Relaxed crystal structures

CsKFe2S4 (C2), relaxed in r2SCAN:
{"group": "C2", "cell": {"a": 7.306, "b": 11.99, "c": 5.474, "beta": 111.8}, "sites": [["Cs", "2a", 0, 0.357, 0], ["K", "2b", 0, 0.6465, 0.5], ["Fe", "2a", 0, 1.0039, 0], ["Fe", "2b", 0, 0.0084, 0.5], ["S", "4c", 0.1904, 0.1075, 0.8481], ["S", "4c", 0.8186, 0.9014, 0.6557]]}

CsKCo2O4 (P1), relaxed in r2SCAN:
{"group": "P1", "cell": {"a": 5.539, "b": 5.709, "c": 5.725, "alpha": 93.24, "beta": 117.91, "gamma": 117.66}, "sites": [["Cs", "1a", 0, 0, 0], ["K", "1a", 0.5084, 0.7446, 0.2533], ["Co", "1a", 0.0076, 0.5146, 0.4973], ["Co", "1a", 0.5138, 0.2673, 0.7467], ["O", "1a", 0.1797, 0.8974, 0.5552], ["O", "1a", 0.3417, 0.4653, 0.5709], ["O", "1a", 0.6776, 0.3426, 0.1234], ["O", "1a", 0.8879, 0.4061, 0.7355]]}

CsKMn3S4 (C2/m), relaxed in r2SCAN:
{"group": "I2/m", "cell": {"a": 5.815, "b": 13.805, "c": 11.277, "beta": 90.83}, "sites": [["Cs", "4i", 0.2319, 0, 0.1209], ["K", "4i", 0.7421, 0, 0.3778], ["Mn", "8j", 0.0018, 0.2502, 0.2368], ["Mn", "4h", 0.5, 0.2488, 0], ["S", "8j", 0.2276, 0.1523, 0.371], ["S", "8j", 0.7228, 0.1503, 0.1375]]}

CsKMn2P2 (P4/nmm), relaxed in r2SCAN:
{"group": "P4/nmm", "origin": 2, "cell": {"a": 4.231, "c": 16.9}, "sites": [["Cs", "2c", 0.25, 0.25, 0.4113], ["K", "2c", 0.25, 0.25, 0.9333], ["Mn", "4f", 0.75, 0.25, 0.227], ["P", "2c", 0.25, 0.25, 0.1478], ["P", "2c", 0.25, 0.25, 0.6955]]}

CsKFe2Se4 (C2), relaxed in r2SCAN:
{"group": "C2", "cell": {"a": 7.555, "b": 12.397, "c": 5.724, "beta": 112.24}, "sites": [["Cs", "2a", 0, 0.359, 0], ["K", "2b", 0, 0.6404, 0.5], ["Fe", "2a", 0, 0.0039, 0], ["Fe", "2b", 0, 0.008, 0.5], ["Se", "4c", 0.196, 0.1109, 0.8512], ["Se", "4c", 0.8136, 0.8971, 0.6532]]}

CsKFe2S4 (C2), relaxed in r2SCAN:
{"group": "C2", "cell": {"a": 10.509, "b": 10.509, "c": 8.058, "beta": 108.24}, "sites": [["Cs", "4c", 0.3174, 0.25, 0.3064], ["K", "4c", 0.551, -0.0188, 0.24], ["Fe", "4c", 0.1645, 0.8736, 0.1616], ["Fe", "4c", 0.9205, 0.1206, 0.18], ["S", "4c", 0.0879, -0.0056, 0.3377], ["S", "4c", 0.3348, 0.7585, 0.3313], ["S", "4c", 0.2523, -0.002, -0.0113], ["S", "2a", 0, 0.2366, 0], ["S", "2a", 0, 0.7471, 0]]}

CsKTc2N4 (I-4), relaxed in r2SCAN:
{"group": "I-4", "cell": {"a": 5.973, "c": 8.514}, "sites": [["Cs", "2b", 0, 0, 0.5], ["K", "2d", 0, 0.5, 0.75], ["Tc", "2a", 0, 0, 0], ["Tc", "2c", 0, 0.5, 0.25], ["N", "8g", 0.044, 0.249, 0.1259]]}

CsKMn2N4 (F-43m), relaxed in r2SCAN:
{"group": "F-43m", "cell": {"a": 7.974}, "sites": [["Cs", "4a", 0, 0, 0], ["K", "4c", 0.25, 0.25, 0.25], ["Mn", "4b", 0.5, 0.5, 0.5], ["Mn", "4d", 0.75, 0.75, 0.75], ["N", "16e", 0.6249, 0.6249, 0.6249]]}

CsKFe2S4 (P2/c), relaxed in r2SCAN:
{"group": "P2/n", "cell": {"a": 7.281, "b": 11.924, "c": 5.481, "beta": 112.22}, "sites": [["Cs", "2f", 0.75, 0.1025, 0.25], ["K", "2e", 0.25, 0.6051, 0.25], ["Fe", "2f", 0.75, 0.7311, 0.25], ["Fe", "2e", 0.75, 0.7363, 0.75], ["S", "4g", 0.9364, 0.8378, 0.0974], ["S", "4g", 0.5616, 0.6313, 0.8997]]}

CsKFe2S4 (Cmc21), relaxed in r2SCAN:
{"group": "Cmc2_1", "cell": {"a": 5.458, "b": 13.212, "c": 12.579}, "sites": [["Cs", "4a", 0, 0.1256, 0], ["K", "4a", 0, 0.3869, 0.1985], ["Fe", "8b", 0.2494, 0.3755, 0.8241], ["S", "4a", 0, 0.0082, 0.2521], ["S", "4a", 0, 0.2373, 0.3967], ["S", "4a", 0, 0.3063, 0.7038], ["S", "4a", 0, 0.4448, 0.9448]]}

CsKFe2S4 (P-1), relaxed in r2SCAN:
{"group": "P-1", "cell": {"a": 5.465, "b": 6.964, "c": 11.916, "alpha": 88.01, "beta": 83.01, "gamma": 77.4}, "sites": [["Cs", "2i", 0.1678, 0.2202, 0.0722], ["K", "2i", 0.3275, 0.2868, 0.4288], ["Fe", "2i", 0.0053, 0.7557, 0.2672], ["Fe", "2i", 0.4922, 0.2515, 0.7353], ["S", "2i", 0.1825, 0.4971, 0.6895], ["S", "2i", 0.2049, 0.8191, 0.4092], ["S", "2i", 0.3067, 0.9976, 0.7759], ["S", "2i", 0.3098, 0.6841, 0.1217]]}
